Relaxed crystal structures

Cu2InBSe4 (I-4), relaxed in r2SCAN+rVV10:
{"group": "I-4", "cell": {"a": 5.487, "c": 10.803}, "sites": [["Cu", "2a", 0, 0, 0], ["Cu", "2c", 0, 0.5, 0.25], ["In", "2b", 0, 0, 0.5], ["B", "2d", 0, 0.5, 0.75], ["Se", "8g", 0.2061, 0.2604, 0.8578]]}

CuGaSiSe4 (I-4), relaxed in r2SCAN+rVV10:
{"group": "I-4", "cell": {"a": 5.579, "c": 10.251}, "sites": [["Cu", "2a", 0, 0, 0], ["Ga", "2b", 0, 0, 0.5], ["Si", "2c", 0, 0.5, 0.25], ["Se", "8g", 0.248, 0.249, 0.1356]]}

Cu2GaBSe4 (I-4), relaxed in r2SCAN+rVV10:
{"group": "I-4", "cell": {"a": 5.41, "c": 10.427}, "sites": [["Cu", "2a", 0, 0, 0], ["Cu", "2c", 0, 0.5, 0.25], ["Ga", "2b", 0, 0, 0.5], ["B", "2d", 0, 0.5, 0.75], ["Se", "8g", 0.2206, 0.2718, 0.8635]]}

Cu2InBSe4 (I-42m), relaxed in r2SCAN+rVV10:
{"group": "I-42m", "cell": {"a": 5.513, "c": 10.607}, "sites": [["In", "2a", 0, 0, 0], ["B", "2b", 0, 0, 0.5], ["Cu", "4d", 0, 0.5, 0.25], ["Se", "8i", 0.2924, 0.2924, 0.1241]]}
